Crystal record: La2TeSeH2 (P-6m2)

This crystal was derived from LuTeH (P-6m2; itself a constructed crystal) by making a 1 + 1 superlattice of Te and Se (0001) planes (on the ordered crystal's own axes), then replacing Lu by La.

Our DFT code relaxed the cell in r2SCAN, with our DFT code's soft PAW datasets, plane waves to 500 eV, Gaussian smearing of 0.1 eV. That geometry also served for the hybrid HSE06 (our DFT code). A copy was also relaxed with PBEsol (our DFT code).

Computing times, on virtual CPUs of a shared AMD EPYC server
Method | k-points | One run
r2SCAN (our DFT code) | 12×12×5 | 59 s on 1 CPU
r2SCAN (VASP) | 12×12×5 | not given
PBEsol (our DFT code) | 12×12×5 | 36 s on 1 CPU
TASK (VASP) | 12×12×5 | not given
HISS (our DFT code) | 7×7×3 | 40 s on 2 CPUs
HSE06 (our DFT code) | 7×7×3 | 35 s on 2 CPUs
One run is the wall time to compute the 6-atom cell from scratch, at fixed geometry with those k-points, plus any analysis of its bands, orbitals and charges, which differs between methods.

Spin-orbit coupling is left out of the properties listed below, though the crystal holds Te.

The crystal is hexagonal (P-6m2). Its primitive cell in JSON:
{"lattice_angstrom": [[4.1655, 0.0, 0.0], [-2.0828, 3.6074, 0.0], [0.0, 0.0, 8.5857]], "species": ["H", "H", "Se", "Te", "La", "La"], "fractional": [[0.6667, 0.3333, 0.007], [0.6667, 0.3333, 0.493], [0.3333, 0.6667, 0.25], [0.3333, 0.6667, 0.75], [0.0, 0.0, 0.0117], [0.0, 0.0, 0.4883]]}

Band gap (eV): r2SCAN gives 2.10, HSE06 gives 2.50, PBEsol gives 1.58
Formation energy (eV/atom): r2SCAN gives −1.611, PBEsol gives −1.429
Volume per atom (Å³): r2SCAN gives 21.50, PBEsol gives 20.49
Bulk modulus (GPa): PBEsol gives 73

In r2SCAN the gap is nearly direct; the valence edge is mainly Te p and La d; the conduction edge is mainly La d and La f. LDA in the program GPAW has no result, as it didn't converge within the allowed steps. MS2 in the program GPAW has no result, as it didn't converge within the allowed steps.

At 0 K, PBEsol finds no imaginary vibration at the zone centre.